Relaxed surfaces of CaMgZn4N4 (P-3m1)

Miller indices refer to the conventional cell with roughly a = 3.4 Å, c = 11.3 Å. A slab's termination, or an adsorbate's site, needn't be the most stable one. Unless it was free, the lattice is the bulk crystal's, which may come from another functional.

A (0001) slab (1 Ca, 1 Mg, 4 N and 4 Zn atoms), relaxed in r2SCAN with the first 4 atoms held:
10
Lattice="3.3786 0 0 -1.6893 2.926 0 0 0 25.0054" pbc="T T F"
N 0 1.951 11.268
Zn 1.689 0.975 11.881
Zn 0 1.951 13.575
N 1.689 0.975 14.199
Zn 0 1.951 7.562
N 1.689 0.975 8.092
Ca 0 0 9.693
Mg 0 0 15.539
N 0 1.951 16.904
Zn 1.689 0.975 17.441

A (01-12) slab (4 Ca, 4 Mg, 16 N and 16 Zn atoms), relaxed in r2SCAN:
40
Lattice="3.3786 0 0 0 13.0637 0 0 0 24.5998" pbc="T T F"
Zn 1.689 3.943 7.757
Zn 0 10.186 7.874
Ca 0 0.082 8.091
N 0 4.962 8.13
N 1.689 11.252 8.07
N 1.689 1.9 8.462
Mg 1.689 6.646 8.48
N 0 8.213 8.7
Zn 0 2.751 9.178
Zn 1.689 9.087 9.388
Zn 1.689 11.622 10.078
Zn 0 5.193 10.152
N 0 12.543 10.738
N 1.689 6.185 10.761
Ca 1.689 1.3 10.967
Mg 0 7.806 11.091
N 0 3.146 11.196
N 1.689 9.497 11.33
Zn 1.689 4.127 11.79
Zn 0 10.535 11.782
Zn 1.689 6.461 12.817
Zn 0 12.869 12.809
N 0 7.499 13.27
N 1.689 0.786 13.404
Mg 1.689 9.19 13.509
Ca 0 2.633 13.632
N 0 10.811 13.838
N 1.689 4.453 13.862
Zn 1.689 11.803 14.448
Zn 0 5.374 14.522
Zn 0 7.909 15.212
Zn 1.689 1.181 15.422
N 1.689 8.783 15.9
N 0 2.032 16.137
Mg 0 10.349 16.119
Ca 1.689 3.85 16.509
N 0 5.744 16.529
N 1.689 12.034 16.47
Zn 1.689 6.81 16.726
Zn 0 13.053 16.843

A (01-11) slab (8 Ca, 8 Mg, 32 N and 32 Zn atoms), relaxed in r2SCAN with the first 30 atoms held:
80
Lattice="6.7573 0 0 -1.6893 12.0406 0 0 0 26.3731" pbc="T T F"
N 1.689 10.989 11.203
N 5.068 10.989 11.203
Ca 1.689 0.711 11.767
Ca 5.068 0.711 11.767
Zn 0 4.711 11.771
Zn 3.379 4.711 11.771
Zn 1.689 8.751 11.764
Zn 5.068 8.751 11.764
N 0 2.473 12.331
N 3.379 2.473 12.331
N 1.689 5.554 12.565
N 5.068 5.554 12.565
Zn 1.689 3.305 13.129
Zn 5.068 3.305 13.129
Mg 0 7.087 13.187
Mg 3.379 7.087 13.187
Zn 1.689 10.869 13.245
Zn 5.068 10.869 13.245
N 1.689 8.62 13.808
N 5.068 8.62 13.808
N 0 11.7 14.042
N 3.379 11.7 14.042
Ca 0 1.422 14.606
Ca 3.379 1.422 14.606
Zn 1.689 5.422 14.609
Zn 5.068 5.422 14.609
Zn 0 9.462 14.602
Zn 3.379 9.462 14.602
N 1.689 3.185 15.17
N 5.068 3.185 15.17
Mg 0 6.019 7.981
Zn 1.86 9.23 7.951
Zn 4.905 9.238 7.95
Zn 3.38 6.798 8.238
N 1.566 7.259 8.244
N 5.193 7.261 8.244
N 3.38 10.402 8.28
N 0.001 10.198 8.39
Ca 3.389 0.014 8.701
Ca 6.74 0.028 8.732
Zn 1.774 3.844 9.168
Zn 4.983 3.844 9.171
Zn 0.001 8.228 9.187
N 1.699 1.77 9.428
N 5.057 1.775 9.434
N 0.001 4.699 9.586
N 3.378 4.916 9.687
Zn 3.377 2.379 10.332
Zn 0.001 2.474 10.286
Zn 3.377 10.041 10.322
Mg 1.8 6.517 10.432
Mg 4.959 6.518 10.432
Zn 0.001 10.335 10.418
N 0 7.812 11.116
N 3.379 7.913 11.083
N 0 6.26 15.29
N 3.379 6.361 15.257
Mg 1.579 7.657 15.941
Mg 5.177 7.656 15.941
Zn 3.378 3.839 15.955
Zn 0.002 11.795 16.041
Zn 0.001 4.133 16.051
Zn 3.378 11.7 16.087
N 0 9.258 16.686
N 3.378 9.475 16.787
N 0.011 0.358 16.939
N 3.369 0.363 16.945
Zn 3.378 5.946 17.186
Zn 1.605 10.33 17.205
Zn 5.152 10.33 17.202
Ca 5.085 2.106 17.641
Ca 1.679 2.12 17.673
N 3.377 3.975 17.983
N -0.002 3.772 18.093
N 1.812 6.915 18.129
N 4.943 6.913 18.129
Zn -0.001 7.376 18.135
Zn 1.519 4.943 18.422
Zn 5.231 4.936 18.423
Mg 3.379 8.155 18.392

A (01-13) slab (5 Ca, 5 Mg, 20 N and 20 Zn atoms), relaxed in r2SCAN with the first 19 atoms held:
50
Lattice="3.3786 0 0 -1.6893 14.6105 0 0 0 26.1738" pbc="T T F"
N 0 3.601 11.235
Zn 0 13.45 11.154
Ca 1.689 1.758 11.4
Zn 1.689 4.677 11.647
N 1.689 14.525 11.565
Zn 1.689 7.203 12.188
N 0 11.596 12.547
N 0 8.288 12.593
Mg 1.689 9.942 12.57
Zn 1.689 12.681 12.951
Zn 0 0.597 13.493
N 1.689 5.359 13.574
Ca 0 3.516 13.739
N 1.689 1.673 13.904
Zn 0 6.435 13.986
Zn 0 8.961 14.527
N 1.689 10.046 14.932
Mg 0 11.7 14.909
N 1.689 13.354 14.886
Zn 1.689 3.718 7.727
N 0 4.764 7.935
Mg 1.689 6.515 7.977
N 0 8.016 8.07
Zn 1.689 9.047 8.202
Ca 0 0.075 8.84
N 1.689 1.86 8.836
Zn 1.689 11.828 9.028
N 0 12.832 9.148
Zn 0 2.854 9.35
Zn 0 5.412 9.861
N 1.689 9.956 10.099
Mg 0 8.131 10.192
N 1.689 6.48 10.308
Zn 0 10.862 10.662
Zn 0 14.441 15.29
Zn 1.689 2.399 15.836
N 0 7.169 15.926
Ca 1.689 5.34 16.146
N 0 3.331 16.433
Zn 1.689 8.181 16.417
Zn 1.689 10.721 16.795
N 1.689 0.419 17.237
Mg 1.689 13.276 17.196
N 0 11.789 17.251
Zn 0 1.423 17.471
Zn 0 4.372 18.284
N 1.689 8.991 18.339
N 1.689 5.388 18.514
Zn 0 10.037 18.465
Ca 0 7.109 18.694
